Relaxed structures: amorphous Ni51Y39W10

A learned potential made each cell by melting and quenching, and DFT then relaxed it at 0 K.

A cell of the glass, with its volume free (Ni50W10Y38), relaxed in r2SCAN:
98
Lattice="12.1988 0 0 0 12.1988 0 0 0 12.1988" pbc="T T T"
Ni 8.828 6.863 0.036
Y 9.921 9.443 0.188
Ni 0.856 3.259 0.38
Y 1.599 7.716 0.416
Ni 5.27 4.709 0.55
Y 11.26 5.564 0.647
W 0.436 10.839 0.562
W 3.344 12.044 0.737
Ni 4.284 6.847 1.044
Ni 3.826 9.16 1.099
Y 6.676 7.955 1.4
Y 8.156 0.465 1.546
Y 7.887 4.466 1.665
Ni 2.508 1.886 1.893
Y 10.728 2.179 1.862
Y 2.657 4.848 1.954
Y 5.217 2.38 2.263
Ni 10.728 11.473 2.319
Ni 9.467 7.098 2.404
Ni 2.252 10.218 2.359
Y 5.53 10.84 2.458
W 0.881 0.12 2.702
Ni 0.661 2.973 2.828
Ni 5.343 5.518 2.768
Ni 0.591 6.344 2.849
Y 12.055 8.953 3.197
Ni 3.466 12.107 3.425
Y 3.702 8.151 3.744
Ni 8.697 2.797 3.765
Y 8.826 9.958 3.845
Ni 9.349 0.578 4.092
Y 10.66 5.139 4.089
Ni 6.382 9.014 4.232
Ni 6.54 3.784 4.268
Ni 1.294 4.561 4.309
Y 7.385 6.467 4.407
Ni 11.333 11.336 4.638
Y 2.771 1.956 4.743
Ni 10.194 7.707 4.736
W 1.675 10.875 4.791
Y 6.3 0.741 5.136
Y 11.616 1.899 5.147
Y 4.169 5.069 5.214
Ni 4.529 10.491 5.341
Y 1.111 6.708 5.771
Ni 5.654 7.896 6.098
Ni 6.825 10.375 6.091
Y 8.474 3.392 6.301
Ni 2.444 9.059 6.349
Ni 5.61 3.188 6.417
Ni 1.665 3.747 6.404
Ni 0.361 12.043 6.673
Ni 10.725 6.679 6.796
W 2.969 11.694 6.795
Y 9.405 12.044 6.827
Y 8.468 8.295 6.939
Ni 3.68 6.961 7.049
Y 11.816 9.417 6.996
Ni 3.999 1.723 7.221
Ni 5.508 11.874 7.51
W 1.489 1.739 7.703
Y 6.346 5.632 7.795
Ni 11.214 1.635 7.971
Y 11.799 4.385 8.032
Ni 9.126 5.453 8.003
Y 4.657 9.349 8.235
Ni 7.633 10.567 8.245
Y 3.219 4.29 8.55
Ni 1.892 10.267 8.525
Ni 9.259 2.795 8.69
Y 6.347 2.156 8.924
Ni 9.777 9.822 9.124
Y 1.876 7.443 9.233
Ni 4.556 6.652 9.351
Y 12.07 11.777 9.591
Y 3.485 0.282 9.665
Y 10.622 7.15 9.72
Ni 6.171 11.367 9.778
Ni 1.326 2.335 9.981
Y 7.363 8.492 10.23
Y 8.676 0.135 10.337
Ni 5.408 4.47 10.319
Ni 0.038 9.251 10.329
Y 8.137 4.793 10.537
Y 11.012 2.75 10.729
Ni 1.125 4.914 10.813
Ni 4.077 8.093 11.101
W 2.319 10.165 11.051
Ni 3.419 5.724 11.269
Ni 5.893 6.516 11.352
W 4.947 10.28 11.499
Y 3.528 2.92 11.585
Ni 6.428 2.782 11.85
W 5.66 0.536 11.929
Ni 8.744 2.422 12.026
W 1.15 0.895 12.1
Ni 10.663 0.165 12.182
Ni 7.258 10.551 12.183

A cell of the glass, with its volume free (Ni52W10Y40), relaxed in r2SCAN:
102
Lattice="12.3562 0 0 0 12.3562 0 0 0 12.3562" pbc="T T T"
Ni 7.967 4.603 0.116
Y 5.267 5.422 0.082
Y 10.089 6.728 0.186
Ni 3.035 11.806 0.231
Ni 1.797 1.482 0.411
Y 3.007 7.817 0.747
Y 2.119 4.147 0.79
Ni 5.795 8.094 0.819
Y 8.737 1.844 0.942
Ni 10.458 4.194 0.882
Ni 4.872 10.255 1.161
Y 0.22 12.095 1.334
Y 4.433 1.779 1.457
Ni 12.355 5.679 1.59
Ni 9.305 8.451 2.039
Ni 6.282 3.797 2.1
W 7.536 6.786 2.139
Y 0.008 8.609 2.19
Y 9.692 11.108 2.216
W 8.515 4.381 2.484
Y 6.442 11.926 2.538
Ni 4.535 5.362 2.695
Ni 7.098 9.444 2.698
Ni 2.104 1.609 2.766
Y 11.759 2.925 2.886
Y 2.896 11.115 2.937
Ni 9.313 1.108 3.445
Y 4.846 8.007 3.446
Y 1.705 5.961 3.795
Y 10.407 6.2 3.805
Ni 11.558 0.251 3.917
Ni 2.057 8.745 3.966
Ni 10.256 9.031 4.066
Ni 4.302 0.617 4.292
W 6.8 5.529 4.314
Y 7.008 2.256 4.411
Y 3.892 3.405 4.447
W 7.868 8.098 4.554
Ni 9.032 4.168 4.994
Ni 12.256 7.932 5.014
Ni 11.784 4.13 5.234
Ni 4.26 5.933 5.156
Y 0.032 10.452 5.319
Y 8.981 11.181 5.435
Y 1.448 1.198 5.45
Y 5.639 10.433 5.67
Y 10.275 1.875 5.836
Ni 2.972 11.133 5.799
Ni 1.745 4.16 5.996
W 6.115 7.119 6.39
Y 2.794 8.306 6.433
W 9.925 8.328 6.383
Ni 7.198 0.443 6.48
Ni 6.145 4.427 6.475
W 8.486 5.961 6.628
Y 12.299 6.096 6.897
Ni 7.645 9.033 7.044
Y 4.553 0.976 7.091
Ni 11.659 0.068 7.181
Ni 0.122 2.907 7.17
Ni 10.248 4.273 7.244
Ni 2.509 2.614 7.742
Y 3.696 5.197 7.699
Y 7.87 2.768 7.852
Ni 9.209 0.272 7.98
Ni 4.05 10.445 7.994
W 10.439 10.37 8.067
Ni 10.18 6.668 8.318
Ni 11.87 8.494 8.254
W 5.276 8.456 8.437
Y 1.459 11.197 8.384
Ni 5.159 3.127 8.64
Ni 10.763 2.246 8.676
Ni 0.743 1.401 8.93
Y 6.898 11.396 8.876
Y 6.541 5.577 9.254
Y 0.916 4.183 9.42
Y 8.468 8.24 9.413
W 11.166 0.019 9.621
Y 1.844 8.013 9.726
Ni 11.8 6.735 10.033
Ni 4.115 6.731 10.068
Y 9.748 4.419 10.155
Ni 9.156 10.995 10.167
Ni 9.112 1.289 10.268
Y 3.207 1.416 10.361
Ni 3.91 4.212 10.396
Ni 5.899 8.074 10.731
Y 4.17 10.26 10.787
Y 6.451 2.427 11.003
Ni 0.967 12.055 10.995
Y 11.487 9.637 11.095
Ni 2.223 5.794 11.155
Y 11.761 2.17 11.582
Ni 12.143 5.044 11.687
Ni 7.733 12.345 11.722
Ni 7.545 6.87 11.832
Ni 10.244 12.144 11.973
Ni 0.542 7.305 12.156
Ni 1.578 9.894 12.182
Ni 5.489 12.257 12.179
Y 7.665 9.76 12.309

A cell of the glass, with its volume free (Ni50W10Y38), relaxed in r2SCAN:
98
Lattice="12.1948 0 0 0 12.1948 0 0 0 12.1948" pbc="T T T"
Y 3.317 0.279 0.085
Y 2.84 3.959 0.083
Ni 7.39 3.474 0.208
W 8.12 10.837 0.306
Y 0.017 1.966 0.641
Y 2.242 9.024 0.564
Ni 9.497 1.584 0.716
Y 0.367 6.038 0.665
Y 10.87 9.13 0.71
Ni 9.475 6.753 1.31
Ni 11.034 11.853 1.532
Ni 4.314 2.276 1.61
W 7.765 8.594 1.557
Ni 5.391 7.652 1.663
Ni 1.311 11.679 1.771
Y 7.005 1.432 1.928
Y 5.593 4.561 2.139
Ni 2.054 1.81 2.216
W 3.259 6.636 2.343
Y 5.611 10.493 2.34
Y 9.278 4.177 2.476
Ni 2.887 4.1 2.671
Ni 7.394 6.441 2.72
Ni 1.057 7.885 2.657
Ni 12.118 10.001 2.956
Ni 9.967 1.513 3.063
Ni 11.283 6.184 3.086
Y 8.963 11.152 3.233
Ni 1.347 5.814 3.69
Y 2.512 10.091 3.843
Y 0.087 0.392 3.972
Y 0.503 3.458 3.966
Y 3.804 1.282 4.068
Y 9.376 7.82 4.093
Ni 7.986 2.22 4.433
Y 5.469 7.805 4.545
Ni 2.782 7.43 4.726
Ni 7.208 9.781 4.944
Ni 10.823 10.454 4.874
Ni 10.109 2.827 5.054
Y 3.783 4.723 5.084
Ni 4.824 10.697 5.077
Ni 5.862 2.896 5.266
Y 7.436 5.053 5.319
Y 0.259 8.056 5.386
Y 6.651 0.319 5.848
W 9.803 0.487 5.906
Ni 1.466 5.654 6.067
Ni 1.693 1.291 6.224
Y 10.962 5.079 6.153
Ni 7.852 7.6 6.353
Ni 2.816 9.475 6.53
Ni 4.172 1.984 6.7
W 3.354 11.806 6.657
W 11.574 1.909 6.88
Y 0.355 11.059 6.856
Ni 10.392 7.417 7.113
Y 9.264 9.781 7.081
Ni 5.975 6.77 7.477
Y 5.7 9.59 7.578
Y 8.633 2.733 7.707
Y 3.163 7.055 7.726
Y 1.947 3.527 7.798
Ni 0.108 8.561 8.147
Ni 7.861 12.052 8.157
Y 5.329 4.214 8.291
W 10.234 0.183 8.562
Ni 11.308 3.498 8.621
Y 8.545 6.117 8.665
Y 4.91 0.761 9.081
Y 0.146 6.052 9.233
Ni 7.273 8.264 9.375
Y 2.43 9.964 9.398
Y 1.038 0.858 9.539
Ni 10.187 8.24 9.513
W 11.49 10.35 9.658
Ni 5.072 6.702 9.765
Ni 3.098 5.174 9.908
Ni 6.516 10.994 9.86
Ni 7.324 3.911 10.037
W 8.799 10.325 10.033
Ni 3.332 2.658 10.14
Ni 10.83 1.952 10.294
Ni 0.72 3.515 10.464
Ni 2.612 7.429 10.499
Y 7.844 1.284 10.674
Ni 0.357 8.314 10.743
Ni 5.176 4.441 11.066
Y 9.919 4.167 11.2
Ni 10.416 6.792 11.3
Y 5.481 9.005 11.354
W 10.408 11.997 11.391
Ni 8.585 8.334 11.478
Ni 5.356 2.205 11.696
Ni 0.564 11.149 11.741
Y 7.09 6.186 11.788
Ni 5.934 11.917 11.987
Ni 4.023 6.478 12.161

A cell of the glass, with its volume free (Ni52W10Y40), relaxed in r2SCAN:
102
Lattice="12.3512 0 0 0 12.3512 0 0 0 12.3512" pbc="T T T"
Y 3.04 4.703 0.03
Ni 5.068 2.812 0.229
W 7.059 10.664 0.229
Y 3.98 11.215 0.235
Ni 8.495 0.475 0.353
Ni 10.048 5.258 0.368
Ni 3.054 8.198 0.459
Ni 7.382 2.699 0.744
W 12.041 3.669 0.675
Ni 9.393 10.379 0.654
W 1.583 1.947 0.826
Ni 5.116 6.766 1.114
Y 0.447 6.88 1.156
Ni 11.884 10.277 1.259
W 9.676 2.697 1.446
Y 8.094 7.623 1.368
Ni 5.438 9.148 1.504
W 1.285 11.971 1.65
Ni 8.212 4.711 1.946
Ni 3.603 2.143 2.047
Y 6.122 0.708 2.056
Ni 3.164 6.664 2.433
Y 5.473 4.323 2.54
Ni 7.293 10.309 2.595
W 11.693 2.195 2.799
Y 2.082 9.386 2.76
Y 9.567 12.058 2.827
Ni 3.344 12.245 2.884
Y 10.815 8.956 3.186
Y 1.756 4.347 3.279
Y 10.557 5.213 3.345
Ni 1.586 1.338 3.466
Ni 12.266 11.558 3.584
Ni 0.255 7.047 3.871
Y 5.666 7.37 3.933
Y 8.498 2.635 4.213
Ni 7.577 5.324 4.195
Y 4.947 10.617 4.154
Ni 8.872 7.195 4.443
Ni 7.063 12.255 4.384
Ni 4.042 5.232 4.744
Y 4.095 1.973 4.796
Y 8.139 9.617 5.116
W 11.289 0.897 5.18
Ni 0.609 9.641 5.243
Ni 0.962 2.648 5.278
Y 2.332 7.354 5.27
Ni 10.839 10.767 5.393
Ni 11.007 3.367 5.531
Ni 8.991 0.044 5.631
Ni 0.058 5.296 5.656
Y 1.823 11.958 5.747
Ni 6.825 1.566 6.053
Ni 6.998 7.011 6.24
Ni 3.386 9.657 6.288
Y 6.081 4.335 6.45
Y 11.226 7.939 6.353
Ni 5.686 9.08 6.38
Y 9.132 5.33 6.644
Y 2.423 4.26 6.829
Ni 4.781 1.825 7.301
W 12.313 1.795 7.31
Ni 9.135 10.786 7.335
Ni 2.441 1.691 7.43
Y 6.422 11.696 7.387
Y 9.266 1.823 7.598
W 11.404 11.661 7.626
Ni 1.233 6.705 7.714
Y 4.303 7.137 7.848
Y 1.395 9.579 8.22
Y 11.814 4.736 8.435
Ni 4.587 9.755 8.428
Ni 6.779 2.147 8.453
Y 7.635 8.638 8.455
Ni 10.65 9.505 8.717
Ni 1.053 0.091 8.793
Ni 6.628 6.03 8.864
Ni 7.946 4.102 8.967
Ni 11.593 7.38 9.054
Y 3.628 12.227 9.203
Ni 2.298 4.953 9.425
Ni 11.185 0.995 9.485
Y 4.528 3.271 9.523
Ni 4.462 5.808 10.139
Ni 12.09 10.989 10.132
Y 9.101 11.382 10.089
Y 1.1 2.572 10.221
Y 9.318 6.308 10.233
Ni 6.075 10.621 10.297
Y 1.729 7.218 10.449
Ni 3.197 9.632 10.45
Y 9.581 2.945 10.84
Y 6.47 1.03 10.982
Y 5.386 8.152 11.116
Ni 12.036 5.322 11.181
Ni 8.094 8.942 11.219
Ni 1.611 12.29 11.218
Y 10.904 8.745 11.44
Ni 3.434 1.594 11.557
Y 6.675 4.948 11.726
W 1.32 10.001 11.971
Y 11.319 0.392 12.288

A cell of the glass, with its volume free (Ni50W10Y38), relaxed in r2SCAN:
98
Lattice="12.1734 0 0 0 12.1734 0 0 0 12.1734" pbc="T T T"
Ni 8.868 1.167 0.063
Y 7.171 6.923 0.065
W 1.894 2.608 0.225
Ni 6.044 4.194 0.311
Ni 11.265 1.929 0.443
W 3.977 6.365 0.55
Ni 6.848 9.69 0.483
Ni 1.681 5.192 0.578
Y 9.034 4.045 0.719
Ni 2.925 9.421 0.851
W 4.988 11.348 0.882
Ni 9.316 8.409 1.03
W 3.953 3.799 1.499
Y 11.351 6.565 1.529
Y 8.796 10.979 1.458
Ni 1.918 7.449 1.627
W 4.996 8.532 1.731
W 12.17 3.665 1.813
Y 0.124 9.721 1.776
Y 6.603 1.8 1.891
W 3.664 1.181 2.086
Y 0.721 0.728 2.573
Ni 7.317 8.443 2.582
Ni 8.808 6.502 2.691
W 3.178 10.938 2.761
Y 9.859 1.746 2.887
Y 6.211 5.367 2.921
Ni 2.052 2.973 3.029
Ni 10.151 4.527 3.156
Ni 10.161 8.402 3.34
Y 2.107 5.622 3.392
Ni 2.607 8.741 3.481
Ni 4.403 2.904 3.82
Ni 0.36 8.051 3.793
Y 6.131 11.111 3.889
Ni 0.001 3.475 4.188
Ni 3.637 0.587 4.548
Y 4.9 7.928 4.594
Y 10.063 10.744 4.58
Ni 8.4 5.084 4.673
Ni 8.46 0.697 4.858
Ni 11.489 0.891 4.924
Y 11.103 6.121 5.235
Ni 3.756 10.325 5.181
Y 8.156 7.946 5.313
Y 1.117 10.836 5.342
Y 6.599 2.563 5.418
Ni 6.365 5.741 5.686
Ni 11.372 8.71 5.824
Y 1.623 2.089 5.886
Y 10.136 3.106 5.92
Y 3.873 4.646 5.937
Y 1.884 7.763 6.163
Ni 5.074 12.064 6.329
Ni 0.913 4.753 6.645
Ni 5.716 9.7 6.573
Ni 4.204 2.034 6.656
Y 7.65 11.421 7.056
Ni 9.75 9.717 7.222
Y 10.721 0.224 7.507
Ni 8.406 1.87 7.516
Y 8.237 5.179 7.601
Ni 9.956 7.43 7.749
Ni 10.995 4.94 7.925
Y 5.223 7.4 7.889
Ni 7.673 8.717 7.885
Ni 2.664 5.977 8.027
Ni 12.113 2.701 8.095
Ni 0.244 6.824 8.15
Y 3.434 10.747 8.064
Ni 3.794 3.891 8.387
Ni 0.746 0.239 8.721
Y 12.115 9.486 8.654
Y 6.022 1.616 8.78
Ni 2.492 8.181 8.808
Ni 6.203 10.733 9.134
Y 2.744 1.752 9.212
Ni 7.712 6.991 9.443
Ni 8.477 0.387 9.697
Y 1.139 4.621 9.688
Y 9.829 2.845 9.781
Y 5.603 4.821 9.985
Ni 3.54 6.482 10.235
Y 8.567 9.665 10.216
Y 10.316 6.519 10.253
Ni 4.533 11.949 10.406
Ni 0.318 1.969 10.464
Ni 8.066 4.808 10.541
Y 4.726 9.034 10.852
Y 10.996 11.936 11.057
Ni 7.138 2.464 11.228
Ni 3.405 4.209 11.209
Y 1.357 7.8 11.213
W 6.761 12.104 11.372
Ni 10.936 9.113 11.639
Y 2.167 11.694 11.636
Ni 11.672 4.209 11.717
W 4.502 1.862 11.814

A cell of the glass, with its volume free (Ni52W10Y40), relaxed in r2SCAN:
102
Lattice="12.3716 0 0 0 12.3716 0 0 0 12.3716" pbc="T T T"
Ni 8.382 3.143 0.019
Ni 5.221 5.764 0.14
Ni 2.317 5.665 0.347
Ni 7.551 5.451 0.396
Ni 6.594 7.79 0.582
Ni 7.966 10.111 0.619
Y 2.175 11.5 0.565
Y 9.244 0.577 0.962
Y 5.785 11.722 0.971
Ni 12.217 0.604 1.094
Ni 3.585 1.465 1.345
Y 9.18 7.775 1.294
Y 6.075 2.752 1.59
Y 1.198 3.156 1.632
Ni 11.609 8.998 1.841
Y 10.055 4.295 1.857
Ni 4.111 4.609 1.922
Y 3.93 7.428 1.997
Y 0.171 6.484 2.448
Ni 9.548 10.579 2.431
Ni 1.602 9.708 2.514
W 11.879 11.154 2.644
Ni 3.935 10.579 2.739
Y 6.91 5.749 2.931
Ni 8.394 2.546 2.965
Y 6.749 9.417 3.079
Ni 2.296 4.995 3.209
Ni 4.942 0.732 3.361
Ni 3.701 2.853 3.485
Y 2.208 0.165 3.717
Ni 9.812 8.62 3.816
Y 11.053 1.478 3.863
Y 7.705 0.243 3.977
Ni 11.814 4.301 4.057
Ni 10.164 6.359 4.203
Ni 5.841 7.568 4.673
Ni 1.672 6.585 4.844
Y 0.119 8.874 4.828
Y 3.468 8.945 4.833
Y 4.238 5.509 4.986
Ni 12.329 11.562 5.021
Y 9.109 4.05 5.206
Y 5.956 2.71 5.335
W 8.228 7.663 5.372
Y 1.752 3.484 5.501
Y 9.784 10.654 5.605
Ni 3.558 1.543 5.675
Y 4.981 11.628 5.672
Ni 6.897 5.63 5.852
Ni 6.747 9.596 5.859
Ni 1.179 0.803 6.184
Ni 11.547 2.851 6.192
Ni 2.226 10.779 6.239
Ni 8.858 1.276 6.423
Y 11.77 5.689 6.515
Ni 10.342 8.055 6.534
Ni 11.164 0.565 6.647
Ni 7.572 11.692 6.75
Ni 3.73 5.228 7.504
Y 2.068 7.493 7.473
Ni 8.255 8.982 7.469
Ni 3.02 0.274 7.585
Ni 6.009 4.453 7.669
Y 5.615 7.706 7.675
W 7.905 2.876 7.876
Y 8.502 6.028 8.05
Y 0.352 10.922 8.079
W 10.237 3.412 8.181
Ni 6.209 10.281 8.242
Ni 1.58 4.781 8.315
W 3.734 10.312 8.319
Ni 10.214 9.794 8.404
Y 0.543 1.983 8.502
Y 6.112 0.602 8.646
Y 3.663 2.804 8.719
Y 9.587 0.066 8.995
Ni 11.721 4.836 9.408
Y 11.477 7.818 9.418
Ni 2.731 8.587 9.69
W 3.004 12.132 9.958
Ni 8.613 2.398 10.129
Y 3.827 6.079 10.138
Ni 1.177 6.496 10.164
Y 8.099 9.081 10.25
Y 6.406 3.95 10.515
Ni 1.477 10.284 10.516
Ni 5.465 11.448 10.548
Ni 0.312 0 10.686
W 1.418 4.118 10.752
Ni 6.771 6.707 10.775
Y 9.555 5.381 11.058
Y 4.848 9.094 11.224
Ni 7.968 11.595 11.202
W 1.873 1.679 11.336
Y 11.188 2.477 11.328
W 4.584 1.363 11.427
Ni 7.006 1.28 11.486
Y 11.018 10.495 11.816
W 3.647 3.663 12.044
Ni 12.195 5.331 12.144
Ni 11.215 7.45 12.146
Y 1.338 8.239 12.266
